Relaxed structures: K2NaBi

Biaxial strain was applied to K2NaBi in the (0001) plane. Positive strain is tensile. Indices refer to the conventional cell of the ordered crystal (P63/mmc). The atoms and the rest of the lattice relaxed, so that the only stress is the imposed one.

K2NaBi (P63/mmc), relaxed in r2SCAN-L (VASP):
{"group": "P6_3/mmc", "cell": {"a": 5.696, "c": 11.177}, "sites": [["Bi", "2c", "1/3", "2/3", 0.25], ["K", "4f", "1/3", "2/3", 0.5855], ["Na", "2b", 0, 0, 0.25]]}

K2NaBi (P63/mmc), relaxed in r2SCAN+D3(BJ)-ATM (our DFT code):
{"group": "P6_3/mmc", "cell": {"a": 5.671, "c": 11.056}, "sites": [["Bi", "2c", "1/3", "2/3", 0.25], ["K", "4f", "1/3", "2/3", 0.5853], ["Na", "2b", 0, 0, 0.25]]}

K2NaBi (P63/mmc), -1% biaxial strain in the (0001) plane, relaxed in HSE06 (our DFT code):
{"group": "P6_3/mmc", "cell": {"a": 5.669, "c": 11.279}, "sites": [["Bi", "2c", "1/3", "2/3", 0.25], ["K", "4f", "1/3", "2/3", 0.5861], ["Na", "2b", 0, 0, 0.25]]}

K2NaBi (P63/mmc), -1% biaxial strain in the (0001) plane, relaxed in PBEsol (our DFT code):
{"group": "P6_3/mmc", "cell": {"a": 5.628, "c": 11.148}, "sites": [["Bi", "2c", "1/3", "2/3", 0.25], ["K", "4f", "1/3", "2/3", 0.5854], ["Na", "2b", 0, 0, 0.25]]}

K2NaBi (P63/mmc), -1% biaxial strain in the (0001) plane, relaxed in r2SCAN (our DFT code):
{"group": "P6_3/mmc", "cell": {"a": 5.66, "c": 11.23}, "sites": [["Bi", "2c", "1/3", "2/3", 0.25], ["K", "4f", "1/3", "2/3", 0.5859], ["Na", "2b", 0, 0, 0.25]]}

K2NaBi (P63/mmc), -1% biaxial strain in the (0001) plane, relaxed in r2SCAN-L (VASP):
{"group": "P6_3/mmc", "cell": {"a": 5.639, "c": 11.246}, "sites": [["Bi", "2c", "1/3", "2/3", 0.25], ["K", "4f", "1/3", "2/3", 0.5858], ["Na", "2b", 0, 0, 0.25]]}

K2NaBi (P63/mmc), -1% biaxial strain in the (0001) plane, relaxed in r2SCAN+D3(BJ)-ATM (our DFT code):
{"group": "P6_3/mmc", "cell": {"a": 5.615, "c": 11.103}, "sites": [["Bi", "2c", "1/3", "2/3", 0.25], ["K", "4f", "1/3", "2/3", 0.5853], ["Na", "2b", 0, 0, 0.25]]}

K2NaBi (P63/mmc), -2% biaxial strain in the (0001) plane, relaxed in HSE06 (our DFT code):
{"group": "P6_3/mmc", "cell": {"a": 5.612, "c": 11.338}, "sites": [["Bi", "2c", "1/3", "2/3", 0.25], ["K", "4f", "1/3", "2/3", 0.5863], ["Na", "2b", 0, 0, 0.25]]}

K2NaBi (P63/mmc), -2% biaxial strain in the (0001) plane, relaxed in PBEsol (our DFT code):
{"group": "P6_3/mmc", "cell": {"a": 5.571, "c": 11.207}, "sites": [["Bi", "2c", "1/3", "2/3", 0.25], ["K", "4f", "1/3", "2/3", 0.5856], ["Na", "2b", 0, 0, 0.25]]}

K2NaBi (P63/mmc), -2% biaxial strain in the (0001) plane, relaxed in r2SCAN (our DFT code):
{"group": "P6_3/mmc", "cell": {"a": 5.603, "c": 11.285}, "sites": [["Bi", "2c", "1/3", "2/3", 0.25], ["K", "4f", "1/3", "2/3", 0.586], ["Na", "2b", 0, 0, 0.25]]}

K2NaBi (P63/mmc), -2% biaxial strain in the (0001) plane, relaxed in r2SCAN-L (VASP):
{"group": "P6_3/mmc", "cell": {"a": 5.582, "c": 11.36}, "sites": [["Bi", "2c", "1/3", "2/3", 0.25], ["K", "4f", "1/3", "2/3", 0.5862], ["Na", "2b", 0, 0, 0.25]]}

K2NaBi (P63/mmc), -2% biaxial strain in the (0001) plane, relaxed in r2SCAN+D3(BJ)-ATM (our DFT code):
{"group": "P6_3/mmc", "cell": {"a": 5.558, "c": 11.154}, "sites": [["Bi", "2c", "1/3", "2/3", 0.25], ["K", "4f", "1/3", "2/3", 0.5852], ["Na", "2b", 0, 0, 0.25]]}

K2NaBi (P63/mmc), -3% biaxial strain in the (0001) plane, relaxed in HSE06 (our DFT code):
{"group": "P6_3/mmc", "cell": {"a": 5.555, "c": 11.4}, "sites": [["Bi", "2c", "1/3", "2/3", 0.25], ["K", "4f", "1/3", "2/3", 0.5866], ["Na", "2b", 0, 0, 0.25]]}

K2NaBi (P63/mmc), -3% biaxial strain in the (0001) plane, relaxed in PBEsol (our DFT code):
{"group": "P6_3/mmc", "cell": {"a": 5.514, "c": 11.273}, "sites": [["Bi", "2c", "1/3", "2/3", 0.25], ["K", "4f", "1/3", "2/3", 0.5857], ["Na", "2b", 0, 0, 0.25]]}

K2NaBi (P63/mmc), -3% biaxial strain in the (0001) plane, relaxed in r2SCAN (our DFT code):
{"group": "P6_3/mmc", "cell": {"a": 5.546, "c": 11.344}, "sites": [["Bi", "2c", "1/3", "2/3", 0.25], ["K", "4f", "1/3", "2/3", 0.5861], ["Na", "2b", 0, 0, 0.25]]}

K2NaBi (P63/mmc), -3% biaxial strain in the (0001) plane, relaxed in r2SCAN-L (VASP):
{"group": "P6_3/mmc", "cell": {"a": 5.525, "c": 11.433}, "sites": [["Bi", "2c", "1/3", "2/3", 0.25], ["K", "4f", "1/3", "2/3", 0.5866], ["Na", "2b", 0, 0, 0.25]]}

K2NaBi (P63/mmc), -3% biaxial strain in the (0001) plane, relaxed in r2SCAN+D3(BJ)-ATM (our DFT code):
{"group": "P6_3/mmc", "cell": {"a": 5.501, "c": 11.208}, "sites": [["Bi", "2c", "1/3", "2/3", 0.25], ["K", "4f", "1/3", "2/3", 0.5851], ["Na", "2b", 0, 0, 0.25]]}

K2NaBi (P63/mmc), -3% biaxial strain in the (0001) plane, other dimensions held, relaxed in HSE06 (our DFT code):
{"group": "P6_3/mmc", "cell": {"a": 5.555, "c": 11.225}, "sites": [["Bi", "2c", "1/3", "2/3", 0.25], ["K", "4f", "1/3", "2/3", 0.5856], ["Na", "2b", 0, 0, 0.25]]}

K2NaBi (P63/mmc), -3% biaxial strain in the (0001) plane, other dimensions held, relaxed in PBEsol (our DFT code):
{"group": "P6_3/mmc", "cell": {"a": 5.514, "c": 11.096}, "sites": [["Bi", "2c", "1/3", "2/3", 0.25], ["K", "4f", "1/3", "2/3", 0.5851], ["Na", "2b", 0, 0, 0.25]]}

K2NaBi (P63/mmc), -3% biaxial strain in the (0001) plane, other dimensions held, relaxed in r2SCAN (our DFT code):
{"group": "P6_3/mmc", "cell": {"a": 5.546, "c": 11.179}, "sites": [["Bi", "2c", "1/3", "2/3", 0.25], ["K", "4f", "1/3", "2/3", 0.5853], ["Na", "2b", 0, 0, 0.25]]}

K2NaBi (P63/mmc), -3% biaxial strain in the (0001) plane, other dimensions held, relaxed in r2SCAN-L (VASP):
{"group": "P6_3/mmc", "cell": {"a": 5.525, "c": 11.175}, "sites": [["Bi", "2c", "1/3", "2/3", 0.25], ["K", "4f", "1/3", "2/3", 0.585], ["Na", "2b", 0, 0, 0.25]]}

K2NaBi (P63/mmc), -3% biaxial strain in the (0001) plane, other dimensions held, relaxed in r2SCAN+D3(BJ)-ATM (our DFT code):
{"group": "P6_3/mmc", "cell": {"a": 5.501, "c": 11.055}, "sites": [["Bi", "2c", "1/3", "2/3", 0.25], ["K", "4f", "1/3", "2/3", 0.5846], ["Na", "2b", 0, 0, 0.25]]}
